Relaxed structures from a DFT study of PH3 adsorbed on bare α-quartz SiO2(0001), closed by siloxane bridges

They can include metastable forms and reference structures, such as a clean host or a free molecule. Learned potentials proposed many of the starting structures, and made any amorphous part.

A slab (H17O77PSi35), relaxed in r2SCAN+rVV10 with the first 56 atoms held:
130
Lattice="12.8783 0 0 -6.4392 11.153 0 0 0 25" pbc="T T F"
O 4.898 0.035 5
H 0.004 0.703 5.009
O 0.299 1.628 5
H 8.283 2.296 5.009
O 8.578 3.221 5
H 3.683 3.89 5.009
O 3.978 4.815 5
H -0.916 5.483 5.009
O -0.621 6.408 5
H 7.363 7.076 5.009
O 7.658 8.001 5
H 2.764 8.669 5.009
O 3.058 9.595 5
H -1.836 10.263 5.009
H 6.634 0.006 5.192
H 2.035 1.599 5.192
H 10.314 3.192 5.192
H 5.714 4.786 5.192
H 1.115 6.379 5.192
H -3.485 7.972 5.192
H 4.794 9.565 5.192
O 7.541 0.274 5.441
O 2.942 1.867 5.441
O -1.658 3.46 5.441
O 6.621 5.053 5.441
O 2.022 6.647 5.441
O -2.578 8.24 5.441
O 5.701 9.833 5.441
Si 4.106 0.968 6.098
Si -0.493 2.562 6.098
Si 7.786 4.155 6.098
Si 3.187 5.748 6.098
Si -1.413 7.341 6.098
Si 6.866 8.935 6.098
Si 2.267 10.528 6.098
O 9.677 0.513 6.697
O 5.077 2.107 6.697
O 0.478 3.7 6.697
O 8.757 5.293 6.697
O 4.157 6.887 6.697
O -0.442 8.48 6.697
O -5.042 10.073 6.697
O -0.869 1.538 7.291
O 7.41 3.131 7.291
O 2.81 4.724 7.291
O -1.789 6.317 7.291
O 6.49 7.911 7.291
O 1.891 9.504 7.291
O -2.709 11.097 7.291
Si 10.744 0.739 7.89
Si 6.144 2.333 7.89
Si 1.545 3.926 7.89
Si -3.054 5.519 7.89
Si 5.224 7.113 7.89
Si 0.625 8.706 7.89
Si -3.974 10.299 7.89
O 6.543 0.88 8.458
O 1.944 2.473 8.457
O 10.224 4.067 8.457
O 5.626 5.661 8.456
O 1.022 7.252 8.454
O -3.574 8.847 8.457
O 4.705 10.44 8.457
O 10.153 1.574 9.134
O 5.554 3.168 9.134
O 0.956 4.761 9.135
O -3.644 6.354 9.134
O 4.634 7.947 9.134
O 0.036 9.541 9.135
O -4.567 11.133 9.133
Si 1.861 1.48 9.718
Si 10.141 3.074 9.719
Si 5.543 4.669 9.717
Si 0.941 6.262 9.717
Si -3.657 7.854 9.719
Si 4.622 9.448 9.719
Si 0.022 11.041 9.719
O 7.705 0.243 10.69
O 0.547 1.586 10.666
O 3.104 1.832 10.688
O 8.829 3.18 10.668
O -1.494 3.429 10.689
O 4.23 4.778 10.665
O 6.786 5.023 10.689
O -0.37 6.365 10.669
O 2.185 6.624 10.684
O 7.909 7.96 10.668
O -2.413 8.208 10.69
O 3.31 9.553 10.669
O 5.866 9.803 10.689
O -1.29 11.146 10.669
Si 7.831 0.319 12.305
Si 0.508 1.434 12.291
Si 3.233 1.911 12.304
Si 8.785 3.027 12.293
Si -1.369 3.504 12.304
Si 4.189 4.619 12.29
Si 6.911 5.099 12.305
Si -0.412 6.213 12.294
Si 2.312 6.694 12.299
Si 7.867 7.806 12.293
Si -2.287 8.285 12.305
Si 3.268 9.4 12.294
Si 5.992 9.878 12.304
Si -1.332 10.993 12.294
O 8.863 1.475 12.708
O 4.269 3.067 12.696
O -0.337 4.661 12.709
O 7.943 6.255 12.708
O 3.344 7.848 12.709
O -1.255 9.441 12.708
O -5.855 11.036 12.707
O 2.837 5.274 12.843
O 3.759 0.494 12.855
O 6.378 0.598 12.935
O -0.838 2.09 12.857
O 1.778 2.193 12.931
O 7.439 3.683 12.855
O 10.057 3.785 12.934
O 5.456 5.381 12.932
O -1.758 6.869 12.856
O 0.86 6.969 12.935
O 6.52 8.462 12.855
O -3.741 8.564 12.935
O 1.921 10.055 12.856
O 4.539 10.158 12.935
H 1.137 4.163 15.133
H 2.266 5.731 15.848
P 2.333 4.313 15.879
H 1.666 4.235 17.13

A slab (H17O77PSi35), relaxed in r2SCAN+rVV10 with the first 56 atoms held:
130
Lattice="12.8783 0 0 -6.4392 11.153 0 0 0 25" pbc="T T F"
O 4.898 0.035 5
H 0.004 0.703 5.009
O 0.299 1.628 5
H 8.283 2.296 5.009
O 8.578 3.221 5
H 3.683 3.89 5.009
O 3.978 4.815 5
H -0.916 5.483 5.009
O -0.621 6.408 5
H 7.363 7.076 5.009
O 7.658 8.001 5
H 2.764 8.669 5.009
O 3.058 9.595 5
H -1.836 10.263 5.009
H 6.634 0.006 5.192
H 2.035 1.599 5.192
H 10.314 3.192 5.192
H 5.714 4.786 5.192
H 1.115 6.379 5.192
H -3.485 7.972 5.192
H 4.794 9.565 5.192
O 7.541 0.274 5.441
O 2.942 1.867 5.441
O -1.658 3.46 5.441
O 6.621 5.053 5.441
O 2.022 6.647 5.441
O -2.578 8.24 5.441
O 5.701 9.833 5.441
Si 4.106 0.968 6.098
Si -0.493 2.562 6.098
Si 7.786 4.155 6.098
Si 3.187 5.748 6.098
Si -1.413 7.341 6.098
Si 6.866 8.935 6.098
Si 2.267 10.528 6.098
O 9.677 0.513 6.697
O 5.077 2.107 6.697
O 0.478 3.7 6.697
O 8.757 5.293 6.697
O 4.157 6.887 6.697
O -0.442 8.48 6.697
O -5.042 10.073 6.697
O -0.869 1.538 7.291
O 7.41 3.131 7.291
O 2.81 4.724 7.291
O -1.789 6.317 7.291
O 6.49 7.911 7.291
O 1.891 9.504 7.291
O -2.709 11.097 7.291
Si 10.744 0.739 7.89
Si 6.144 2.333 7.89
Si 1.545 3.926 7.89
Si -3.054 5.519 7.89
Si 5.224 7.113 7.89
Si 0.625 8.706 7.89
Si -3.974 10.299 7.89
O 6.543 0.88 8.457
O 1.945 2.474 8.457
O 10.223 4.066 8.455
O 5.623 5.661 8.457
O 1.027 7.253 8.455
O -3.575 8.846 8.456
O 4.706 10.44 8.457
O 10.15 1.573 9.133
O 5.554 3.168 9.134
O 0.954 4.761 9.133
O -3.643 6.354 9.134
O 4.635 7.948 9.134
O 0.036 9.541 9.134
O -4.564 11.134 9.134
Si 1.863 1.481 9.718
Si 10.138 3.073 9.716
Si 5.541 4.668 9.719
Si 0.942 6.262 9.717
Si -3.658 7.854 9.719
Si 4.622 9.448 9.719
Si 0.023 11.041 9.719
O 7.705 0.245 10.689
O 0.552 1.587 10.669
O 3.107 1.837 10.688
O 8.828 3.181 10.668
O -1.494 3.425 10.685
O 4.229 4.772 10.669
O 6.784 5.023 10.69
O -0.372 6.37 10.663
O 2.187 6.613 10.687
O 7.908 7.959 10.668
O -2.415 8.213 10.689
O 3.31 9.555 10.668
O 5.866 9.804 10.689
O -1.289 11.146 10.669
Si 7.832 0.319 12.304
Si 0.509 1.433 12.294
Si 3.234 1.911 12.303
Si 8.787 3.028 12.293
Si -1.367 3.505 12.298
Si 4.185 4.621 12.294
Si 6.911 5.099 12.305
Si -0.413 6.218 12.289
Si 2.311 6.693 12.303
Si 7.866 7.807 12.293
Si -2.289 8.285 12.305
Si 3.267 9.4 12.293
Si 5.991 9.878 12.305
Si -1.331 10.992 12.294
O 8.863 1.477 12.708
O 4.262 3.07 12.71
O -0.333 4.663 12.694
O 7.942 6.255 12.709
O 3.345 7.848 12.705
O -1.256 9.441 12.709
O -5.856 11.035 12.71
O 3.762 0.495 12.855
O 6.378 0.598 12.934
O -0.836 2.092 12.856
O 1.78 2.191 12.934
O 7.441 3.683 12.856
O 10.059 3.786 12.932
O 2.838 5.276 12.855
O 5.457 5.378 12.935
O -1.762 6.866 12.851
O 0.857 6.979 12.925
O 6.519 8.462 12.855
O -3.742 8.566 12.934
O 1.921 10.056 12.854
O 4.537 10.159 12.934
H 1.067 3.662 15.166
H -0.912 3.927 15.68
P 0.313 4.609 15.905
H 0.539 3.95 17.141

A slab (H17O77PSi35), relaxed in r2SCAN+rVV10 with the first 56 atoms held:
130
Lattice="12.8783 0 0 -6.4392 11.153 0 0 0 25" pbc="T T F"
O 4.898 0.035 5
H 0.004 0.703 5.009
O 0.299 1.628 5
H 8.283 2.296 5.009
O 8.578 3.221 5
H 3.683 3.89 5.009
O 3.978 4.815 5
H -0.916 5.483 5.009
O -0.621 6.408 5
H 7.363 7.076 5.009
O 7.658 8.001 5
H 2.764 8.669 5.009
O 3.058 9.595 5
H -1.836 10.263 5.009
H 6.634 0.006 5.192
H 2.035 1.599 5.192
H 10.314 3.192 5.192
H 5.714 4.786 5.192
H 1.115 6.379 5.192
H -3.485 7.972 5.192
H 4.794 9.565 5.192
O 7.541 0.274 5.441
O 2.942 1.867 5.441
O -1.658 3.46 5.441
O 6.621 5.053 5.441
O 2.022 6.647 5.441
O -2.578 8.24 5.441
O 5.701 9.833 5.441
Si 4.106 0.968 6.098
Si -0.493 2.562 6.098
Si 7.786 4.155 6.098
Si 3.187 5.748 6.098
Si -1.413 7.341 6.098
Si 6.866 8.935 6.098
Si 2.267 10.528 6.098
O 9.677 0.513 6.697
O 5.077 2.107 6.697
O 0.478 3.7 6.697
O 8.757 5.293 6.697
O 4.157 6.887 6.697
O -0.442 8.48 6.697
O -5.042 10.073 6.697
O -0.869 1.538 7.291
O 7.41 3.131 7.291
O 2.81 4.724 7.291
O -1.789 6.317 7.291
O 6.49 7.911 7.291
O 1.891 9.504 7.291
O -2.709 11.097 7.291
Si 10.744 0.739 7.89
Si 6.144 2.333 7.89
Si 1.545 3.926 7.89
Si -3.054 5.519 7.89
Si 5.224 7.113 7.89
Si 0.625 8.706 7.89
Si -3.974 10.299 7.89
O 6.543 0.88 8.457
O 1.945 2.473 8.456
O 10.224 4.066 8.457
O 5.625 5.661 8.456
O 1.023 7.252 8.454
O -3.574 8.847 8.457
O 4.705 10.44 8.457
O 10.153 1.574 9.134
O 5.554 3.168 9.133
O 0.955 4.761 9.135
O -3.644 6.354 9.134
O 4.633 7.948 9.134
O 0.036 9.541 9.134
O -4.566 11.133 9.133
Si 1.861 1.481 9.717
Si 10.14 3.074 9.718
Si 5.542 4.669 9.718
Si 0.941 6.262 9.717
Si -3.657 7.854 9.719
Si 4.622 9.448 9.719
Si 0.022 11.041 9.719
O 7.704 0.244 10.69
O 0.547 1.586 10.664
O 3.104 1.834 10.688
O 8.829 3.18 10.668
O -1.494 3.429 10.689
O 4.229 4.776 10.666
O 6.785 5.023 10.689
O -0.37 6.366 10.668
O 2.185 6.622 10.685
O 7.909 7.96 10.668
O -2.414 8.209 10.69
O 3.31 9.554 10.668
O 5.865 9.802 10.689
O -1.29 11.145 10.669
Si 7.83 0.319 12.305
Si 0.507 1.434 12.289
Si 3.233 1.912 12.303
Si 8.785 3.027 12.294
Si -1.368 3.505 12.304
Si 4.187 4.619 12.292
Si 6.91 5.099 12.305
Si -0.412 6.213 12.292
Si 2.313 6.693 12.3
Si 7.866 7.806 12.294
Si -2.287 8.285 12.305
Si 3.267 9.401 12.293
Si 5.992 9.878 12.304
Si -1.333 10.993 12.294
O 8.862 1.476 12.709
O 4.266 3.067 12.701
O -0.335 4.661 12.706
O 7.942 6.255 12.708
O 3.343 7.849 12.707
O -1.256 9.441 12.709
O -5.855 11.036 12.706
O 2.837 5.274 12.846
O 3.758 0.495 12.854
O 6.377 0.598 12.935
O -0.838 2.09 12.855
O 1.776 2.195 12.927
O 7.439 3.683 12.855
O 10.057 3.785 12.934
O 5.456 5.38 12.933
O -1.758 6.869 12.855
O 0.859 6.97 12.934
O 6.52 8.463 12.855
O -3.741 8.564 12.935
O 1.921 10.056 12.855
O 4.538 10.159 12.935
H 1.179 5.232 15.382
H 0.566 3.269 15.484
P 1.694 4.018 15.906
H 1.145 4.252 17.195

A slab (H17O77PSi35), relaxed in r2SCAN+rVV10 with the first 56 atoms held:
130
Lattice="12.8783 0 0 -6.4392 11.153 0 0 0 25" pbc="T T F"
O 4.898 0.035 5
H 0.004 0.703 5.009
O 0.299 1.628 5
H 8.283 2.296 5.009
O 8.578 3.221 5
H 3.683 3.89 5.009
O 3.978 4.815 5
H -0.916 5.483 5.009
O -0.621 6.408 5
H 7.363 7.076 5.009
O 7.658 8.001 5
H 2.764 8.669 5.009
O 3.058 9.595 5
H -1.836 10.263 5.009
H 6.634 0.006 5.192
H 2.035 1.599 5.192
H 10.314 3.192 5.192
H 5.714 4.786 5.192
H 1.115 6.379 5.192
H -3.485 7.972 5.192
H 4.794 9.565 5.192
O 7.541 0.274 5.441
O 2.942 1.867 5.441
O -1.658 3.46 5.441
O 6.621 5.053 5.441
O 2.022 6.647 5.441
O -2.578 8.24 5.441
O 5.701 9.833 5.441
Si 4.106 0.968 6.098
Si -0.493 2.562 6.098
Si 7.786 4.155 6.098
Si 3.187 5.748 6.098
Si -1.413 7.341 6.098
Si 6.866 8.935 6.098
Si 2.267 10.528 6.098
O 9.677 0.513 6.697
O 5.077 2.107 6.697
O 0.478 3.7 6.697
O 8.757 5.293 6.697
O 4.157 6.887 6.697
O -0.442 8.48 6.697
O -5.042 10.073 6.697
O -0.869 1.538 7.291
O 7.41 3.131 7.291
O 2.81 4.724 7.291
O -1.789 6.317 7.291
O 6.49 7.911 7.291
O 1.891 9.504 7.291
O -2.709 11.097 7.291
Si 10.744 0.739 7.89
Si 6.144 2.333 7.89
Si 1.545 3.926 7.89
Si -3.054 5.519 7.89
Si 5.224 7.113 7.89
Si 0.625 8.706 7.89
Si -3.974 10.299 7.89
O 6.543 0.88 8.457
O 1.945 2.473 8.456
O 10.224 4.067 8.457
O 5.625 5.661 8.456
O 1.023 7.252 8.454
O -3.574 8.847 8.457
O 4.705 10.44 8.457
O 10.154 1.574 9.134
O 5.554 3.168 9.134
O 0.955 4.76 9.135
O -3.644 6.354 9.134
O 4.633 7.948 9.134
O 0.036 9.541 9.135
O -4.566 11.133 9.133
Si 1.861 1.481 9.717
Si 10.141 3.074 9.719
Si 5.542 4.669 9.718
Si 0.941 6.261 9.717
Si -3.657 7.854 9.719
Si 4.622 9.448 9.718
Si 0.022 11.041 9.719
O 7.705 0.244 10.689
O 0.547 1.586 10.664
O 3.104 1.834 10.688
O 8.829 3.18 10.669
O -1.494 3.43 10.689
O 4.229 4.775 10.667
O 6.785 5.023 10.689
O -0.37 6.366 10.668
O 2.185 6.622 10.685
O 7.909 7.96 10.668
O -2.414 8.209 10.69
O 3.309 9.554 10.668
O 5.865 9.802 10.689
O -1.29 11.146 10.668
Si 7.83 0.319 12.305
Si 0.506 1.433 12.288
Si 3.232 1.912 12.303
Si 8.786 3.027 12.294
Si -1.368 3.505 12.304
Si 4.187 4.619 12.293
Si 6.91 5.099 12.305
Si -0.412 6.213 12.293
Si 2.313 6.693 12.3
Si 7.866 7.806 12.293
Si -2.287 8.285 12.305
Si 3.267 9.401 12.293
Si 5.992 9.878 12.304
Si -1.333 10.993 12.294
O 8.862 1.476 12.708
O 4.266 3.067 12.702
O -0.335 4.662 12.708
O 7.942 6.255 12.708
O 3.343 7.849 12.707
O -1.256 9.442 12.708
O -5.856 11.036 12.706
O 2.837 5.275 12.846
O 3.758 0.495 12.854
O 6.377 0.598 12.934
O -0.838 2.09 12.856
O 1.776 2.194 12.927
O 7.439 3.683 12.855
O 10.057 3.785 12.935
O 5.456 5.38 12.934
O -1.758 6.869 12.855
O 0.859 6.971 12.934
O 6.52 8.463 12.855
O -3.741 8.564 12.935
O 1.92 10.056 12.855
O 4.538 10.159 12.934
H 0.542 3.291 15.448
H 1.195 5.243 15.415
P 1.685 4.002 15.898
H 1.139 4.207 17.193
